Relaxed point defects in KMgP (P4/nmm)

Each is one defect in a periodic cell, named by the atoms that it adds and removes. Nearby atoms may have rearranged, and its site needn't be the most stable one. Unless it was free, the lattice is the bulk crystal's, which may come from another functional.

One P vacancy (K32Mg32P31, charge +2, atomic moments summing to 0.2 μB), relaxed in r2SCAN:
95
Lattice="8.8936 8.8936 -7.5635 8.8936 -8.8936 -7.5635 -8.8936 8.8936 -7.5635" pbc="T T T"
K 7.688 7.688 -19.94
K 5.555 5.555 -17.854
K 10.005 5.55 -17.845
K 5.55 10.005 -17.845
P 3.319 3.319 -16.509
P 7.773 3.331 -16.523
P 12.238 3.331 -16.524
P 3.331 7.773 -16.523
P 7.782 7.783 -16.534
P 3.331 12.238 -16.524
Mg 3.5 1.111 -15.277
Mg 16.51 1.112 -15.276
Mg 1.111 3.5 -15.277
Mg 1.112 16.51 -15.276
Mg 7.789 1.112 -15.149
Mg 12.222 1.112 -15.148
Mg 10.006 3.337 -15.131
Mg 5.591 3.358 -15.116
Mg 14.419 3.358 -15.116
Mg 3.358 5.591 -15.116
Mg 7.791 5.564 -15.141
Mg 12.219 5.565 -15.143
Mg 1.112 7.789 -15.148
Mg 5.564 7.791 -15.141
Mg 10.005 7.779 -15.135
Mg 3.337 10.005 -15.131
Mg 7.779 10.005 -15.135
Mg 1.112 12.222 -15.148
Mg 5.565 12.219 -15.142
Mg 3.358 14.42 -15.117
P 10.005 5.559 -13.752
P 5.559 10.006 -13.752
P 5.518 1.111 -13.733
P 10.006 1.112 -13.75
P 14.493 1.112 -13.732
P 1.111 5.518 -13.733
P 5.566 5.566 -13.744
P 1.112 10.006 -13.75
P 1.112 14.493 -13.732
K 3.43 -1.207 -12.377
K 7.791 -1.108 -12.41
K 12.219 -1.108 -12.41
K 7.791 3.331 -12.409
K 12.219 3.333 -12.41
K -1.207 3.43 -12.377
K 3.429 3.429 -12.377
K -1.109 7.791 -12.41
K 3.331 7.791 -12.409
K 7.785 7.785 -12.424
K -1.108 12.219 -12.41
K 3.333 12.22 -12.41
K 10.005 -3.257 -10.364
K 10.003 5.481 -10.365
K -3.257 10.005 -10.364
K 5.481 10.003 -10.365
K 5.562 -3.339 -10.29
K 5.57 1.112 -10.282
K 10.006 1.111 -10.303
K -3.339 5.562 -10.29
K 1.113 5.57 -10.282
K 5.562 5.562 -10.289
K 1.112 10.005 -10.303
K 1.112 1.112 -10.205
P 3.333 -1.11 -8.973
P 7.786 -1.121 -8.96
P -1.11 3.334 -8.973
P 3.335 3.335 -8.972
P 7.786 3.344 -8.96
P -1.121 7.786 -8.96
P 3.344 7.786 -8.96
P 7.796 -5.574 -8.946
P -5.574 7.797 -8.946
P 7.797 7.797 -8.945
Mg 7.758 -3.303 -7.553
Mg 5.552 -1.102 -7.579
Mg 3.338 1.112 -7.572
Mg 7.781 1.112 -7.568
Mg 1.112 3.339 -7.571
Mg 5.553 3.326 -7.578
Mg 7.759 5.527 -7.553
Mg -1.102 5.552 -7.579
Mg 3.326 5.553 -7.578
Mg -3.303 7.758 -7.553
Mg 1.112 7.781 -7.568
Mg 5.527 7.759 -7.553
P 5.55 -3.326 -6.182
P 1.112 1.113 -6.197
P 5.559 1.112 -6.189
P -3.326 5.55 -6.181
P 1.112 5.56 -6.189
P 5.551 5.551 -6.181
K 3.331 -1.109 -4.861
K -1.109 3.331 -4.861
K 3.332 3.333 -4.861
K 1.111 1.111 -2.816

One K vacancy (K31Mg32P32, charge -1), relaxed in r2SCAN:
95
Lattice="8.8936 8.8936 -7.5635 8.8936 -8.8936 -7.5635 -8.8936 8.8936 -7.5635" pbc="T T T"
K 7.923 7.923 -19.848
K 5.566 5.566 -17.841
K 10.006 5.576 -17.819
K 5.575 10.006 -17.819
P 3.345 3.345 -16.533
P 7.779 3.328 -16.488
P 12.232 3.328 -16.489
P 7.739 7.739 -16.486
P 3.328 7.779 -16.488
P 3.328 12.232 -16.489
Mg 3.333 1.112 -15.151
Mg 1.112 3.333 -15.151
Mg 7.775 1.112 -15.101
Mg 12.236 1.112 -15.101
Mg 5.541 3.335 -15.095
Mg 10.005 3.341 -15.099
Mg 3.335 5.542 -15.095
Mg 7.771 5.556 -15.099
Mg 1.112 7.775 -15.101
Mg 5.555 7.771 -15.099
Mg 3.341 10.006 -15.099
Mg 1.112 12.236 -15.101
P 1.112 1.111 -13.837
P 5.544 1.112 -13.716
P 10.006 1.113 -13.707
P 14.468 1.112 -13.716
P 1.112 5.543 -13.716
P 5.541 5.542 -13.697
P 10.005 5.569 -13.734
P 1.112 10.006 -13.707
P 5.569 10.005 -13.734
P 1.112 14.468 -13.716
K 7.77 -1.118 -12.38
K 12.24 -1.118 -12.38
K 7.77 3.342 -12.38
K 12.24 3.342 -12.382
K -1.119 7.77 -12.38
K 3.341 7.77 -12.38
K 7.8 7.801 -12.435
K -1.119 12.24 -12.38
K 3.342 12.24 -12.381
K 3.194 -0.971 -12.285
K -0.971 3.194 -12.285
K 3.196 3.196 -12.284
K 5.552 -3.328 -10.278
K 10.006 -3.329 -10.282
K 5.543 1.112 -10.254
K 10.006 1.112 -10.257
K 1.112 5.544 -10.254
K -3.328 5.552 -10.278
K 5.551 5.551 -10.278
K 10.005 5.556 -10.282
K -3.329 10.006 -10.282
K 1.112 10.006 -10.257
K 5.556 10.005 -10.282
P 7.773 -5.549 -8.97
P -5.549 7.773 -8.97
P 7.771 7.771 -8.97
P 3.378 -1.154 -8.923
P 7.789 -1.114 -8.924
P 7.789 3.337 -8.925
P -1.154 3.378 -8.922
P 3.378 3.378 -8.922
P -1.114 7.789 -8.924
P 3.337 7.789 -8.925
Mg 7.784 -7.782 -7.588
Mg 1.112 -1.073 -7.642
Mg -1.073 1.112 -7.642
Mg 3.297 1.112 -7.642
Mg 1.112 3.297 -7.641
Mg -7.782 7.784 -7.588
Mg 5.576 -5.559 -7.532
Mg 7.783 -3.352 -7.531
Mg 3.346 -3.338 -7.535
Mg 5.562 -1.123 -7.535
Mg 7.777 1.112 -7.535
Mg -3.338 3.346 -7.535
Mg 5.561 3.346 -7.535
Mg -5.559 5.576 -7.532
Mg -1.123 5.562 -7.535
Mg 3.346 5.562 -7.535
Mg 7.782 5.575 -7.531
Mg -3.352 7.783 -7.531
Mg 1.112 7.777 -7.535
Mg 5.575 7.782 -7.531
P 1.112 1.112 -6.183
P 5.549 1.112 -6.17
P 1.112 5.549 -6.17
P 5.576 -3.353 -6.134
P -3.353 5.577 -6.134
P 5.576 5.576 -6.134
K 3.316 -1.093 -4.873
K -1.094 3.316 -4.873
K 3.316 3.317 -4.872
K 1.112 1.112 -2.723

One Mg vacancy (K32Mg31P32, charge -2), relaxed in r2SCAN:
95
Lattice="8.8936 8.8936 -7.5635 8.8936 -8.8936 -7.5635 -8.8936 8.8936 -7.5635" pbc="T T T"
K 7.782 7.774 -19.976
K 10.014 5.581 -17.871
K 5.563 10.005 -17.855
K 5.567 5.559 -17.844
P 3.336 3.5 -16.614
P 7.783 3.33 -16.519
P 12.229 3.341 -16.538
P 3.335 7.83 -16.511
P 7.779 7.785 -16.503
P 3.336 12.18 -16.511
Mg 3.335 5.567 -15.173
Mg 3.336 14.443 -15.172
Mg 7.79 1.112 -15.082
Mg 12.229 1.112 -15.139
Mg 16.667 1.111 -15.083
Mg 1.214 3.234 -15.128
Mg 5.457 3.233 -15.127
Mg 10.001 3.33 -15.143
Mg 7.754 5.531 -15.127
Mg 12.229 5.554 -15.139
Mg 1.117 7.777 -15.111
Mg 5.554 7.777 -15.111
Mg 10 7.777 -15.127
Mg 3.336 10.005 -15.116
Mg 7.778 10.005 -15.116
Mg 1.117 12.233 -15.112
P 10.009 5.555 -13.751
P 10.054 1.112 -13.744
P 14.404 1.112 -13.745
P 1.117 5.559 -13.736
P 5.553 5.559 -13.736
P 1.106 10.005 -13.717
P 5.566 10.005 -13.717
P 1.117 14.452 -13.737
P 0.947 1.112 -13.641
P 5.723 1.111 -13.64
K 3.335 -0.922 -12.554
K 3.335 3.146 -12.555
K 7.781 -1.119 -12.41
K 12.227 -1.115 -12.4
K -1.111 3.342 -12.411
K 7.781 3.342 -12.41
K 12.228 3.339 -12.399
K -1.135 7.79 -12.383
K 3.334 7.756 -12.405
K 7.804 7.791 -12.384
K -1.133 12.219 -12.384
K 3.335 12.254 -12.404
K 5.55 -3.313 -10.308
K 9.999 -3.335 -10.28
K 1.093 1.111 -10.289
K 5.579 1.112 -10.287
K 10.003 1.111 -10.292
K 1.121 5.537 -10.309
K 5.55 5.536 -10.308
K -3.327 5.559 -10.28
K 9.999 5.558 -10.281
K 1.087 10.005 -10.287
K 5.584 10.005 -10.286
K -3.523 10.006 -10.137
P -5.558 7.617 -9.051
P 7.782 -5.564 -8.956
P 3.335 -1.11 -8.955
P 3.336 3.333 -8.955
P -1.111 7.787 -8.955
P 3.334 7.775 -8.975
P 7.782 7.787 -8.955
P 7.785 -1.109 -8.939
P -1.115 3.332 -8.94
P 7.786 3.332 -8.94
Mg 5.563 -5.564 -7.58
Mg 7.81 -3.363 -7.564
Mg 5.563 -1.117 -7.564
Mg 3.336 1.112 -7.565
Mg 7.787 1.111 -7.553
Mg 1.107 3.34 -7.564
Mg 5.564 3.34 -7.564
Mg -1.138 5.586 -7.564
Mg 3.335 5.563 -7.575
Mg 7.81 5.586 -7.564
Mg 1.107 7.787 -7.58
Mg 5.563 7.786 -7.58
Mg -7.68 7.884 -7.564
Mg -3.436 7.883 -7.564
Mg -3.339 3.339 -7.548
P 5.556 -3.339 -6.188
P 1.115 1.112 -6.174
P 5.557 1.112 -6.173
P -3.339 5.558 -6.173
P 1.115 5.563 -6.188
P 5.556 5.562 -6.188
K 3.334 -1.131 -4.84
K -1.089 3.326 -4.82
K 3.335 3.354 -4.84
K 1.303 1.113 -2.573
